Relaxed structures: Pm-3m TmTl(110) on P63/mmc MnBi(10-10)

4 cells of TmTl(110) on 3 of MnBi(10-10), with [001] along [1-21-3]; the film is strained by +0.0% and −0.9% in the plane and +0.7% along its normal. The learned potential PET-MAD placed the film on the substrate, for up to three pairs of terminations. DFT then relaxed up to 6 Å on each side of the interface, with the rest of the substrate held and the rest of the film rigid, and the same atoms of each slab alone.

The interface (24 Bi, 24 Mn, 20 Tl and 20 Tm atoms), relaxed in r2SCAN+rVV10:
88
Lattice="4.28 5.9977 0 -8.56 5.9977 0 0 0 40.32" pbc="T T F"
Bi 0 1.499 6.659
Bi -4.28 7.497 6.659
Bi 0 7.497 6.659
Mn -2.14 2.999 7.895
Mn 2.14 2.999 7.895
Mn -6.42 5.998 7.895
Mn -2.14 5.998 7.895
Mn 2.14 5.998 7.895
Mn -2.14 8.997 7.895
Bi -4.28 4.498 9.13
Bi 0 4.498 9.13
Bi -4.28 10.496 9.13
Bi -2.14 1.499 10.366
Bi -6.42 7.497 10.366
Bi -2.14 7.497 10.366
Mn 0 0 11.601
Mn -4.28 2.999 11.601
Mn 0 2.999 11.601
Mn -4.28 5.998 11.601
Mn 0 5.998 11.601
Mn -4.28 8.997 11.601
Bi -6.42 4.498 12.837
Bi -2.14 4.498 12.837
Bi 2.14 4.498 12.837
Bi 0 1.499 14.072
Bi -4.28 7.497 14.072
Bi 0 7.497 14.072
Mn -2.156 3.014 15.318
Mn -6.394 5.995 15.293
Mn -2.154 5.972 15.31
Mn 2.129 5.999 15.314
Mn -6.411 9.005 15.325
Mn -2.127 8.989 15.329
Bi -4.26 10.55 16.525
Bi -4.292 4.515 16.594
Bi 0.001 4.498 16.556
Bi -2.074 1.518 17.781
Bi -6.392 7.435 17.78
Bi -2.184 7.421 17.788
Mn -4.325 8.931 18.845
Mn 0.037 6.075 19.011
Mn -0.003 8.956 19.013
Mn 0.078 2.982 19.105
Mn -8.415 6.109 19.16
Mn -4.533 6.308 19.838
Bi -2.115 4.591 20.062
Bi 2.234 4.586 20.055
Bi -2.273 10.123 20.191
Tm -2.101 1.675 21.068
Tl 0.915 1.847 21.792
Tm -4.512 8.559 22.017
Tm 0.08 4.874 22.37
Tl -0.616 8.212 22.386
Tl -3.001 5.9 22.642
Tm -6.023 5.422 22.797
Tl 3.428 5.447 22.889
Tm 0.265 1.326 24.99
Tl 1.37 6.964 24.998
Tm -3.76 3.95 25.088
Tm -1.842 7.196 25.139
Tl -5.035 7.089 25.22
Tm 2.535 3.998 25.29
Tl -0.661 4.194 25.258
Tl -2.855 10.126 25.327
Tm -1.803 2.637 27.851
Tl 1.407 2.637 27.851
Tm -6.083 5.636 27.851
Tl -2.873 5.636 27.851
Tm 0.337 5.636 27.851
Tl 3.547 5.636 27.851
Tm -3.943 8.634 27.851
Tl -0.733 8.634 27.851
Tm 0.339 1.137 30.545
Tm -3.941 4.136 30.545
Tm 2.479 4.136 30.545
Tm -1.801 7.135 30.545
Tl -0.729 4.136 30.554
Tl -5.009 7.135 30.554
Tl 1.411 7.135 30.554
Tl -2.869 10.134 30.554
Tm -1.803 2.624 33.275
Tm -6.083 5.623 33.275
Tm 0.337 5.623 33.275
Tm -3.943 8.621 33.275
Tl 1.413 2.623 33.376
Tl -2.867 5.622 33.376
Tl 3.553 5.622 33.376
Tl -0.728 8.621 33.376

The strained slab of Pm-3m TmTl(110) alone (20 Tl and 20 Tm atoms), relaxed in r2SCAN+rVV10:
40
Lattice="4.28 5.9977 0 -8.56 5.9977 0 0 0 25.6" pbc="T T F"
Tl 1.766 2.55 7.372
Tl -2.496 5.57 7.377
Tl 3.924 5.569 7.375
Tl -0.374 8.548 7.376
Tm -1.492 2.587 7.485
Tm -5.735 5.562 7.504
Tm 0.686 5.562 7.504
Tm -3.633 8.585 7.486
Tm 0.465 1.247 10.207
Tm -3.79 4.23 10.202
Tl -0.593 4.241 10.167
Tm 2.63 4.23 10.202
Tl -4.883 7.226 10.166
Tm -1.676 7.244 10.208
Tl 1.537 7.226 10.165
Tl -2.733 10.239 10.168
Tm -1.758 2.798 12.839
Tl 1.452 2.798 12.839
Tm -6.038 5.797 12.839
Tl -2.828 5.797 12.839
Tm 0.382 5.797 12.839
Tl 3.592 5.797 12.839
Tm -3.898 8.796 12.839
Tl -0.688 8.796 12.839
Tm 0.384 1.298 15.533
Tm -3.896 4.297 15.533
Tl -0.684 4.297 15.542
Tm 2.524 4.297 15.533
Tl -4.964 7.296 15.542
Tm -1.756 7.296 15.533
Tl 1.456 7.296 15.542
Tl -2.824 10.295 15.542
Tm -1.757 2.785 18.263
Tm -6.037 5.784 18.263
Tm 0.383 5.784 18.263
Tm -3.897 8.783 18.263
Tl 1.458 2.784 18.364
Tl -2.822 5.783 18.364
Tl 3.598 5.783 18.364
Tl -0.682 8.782 18.364
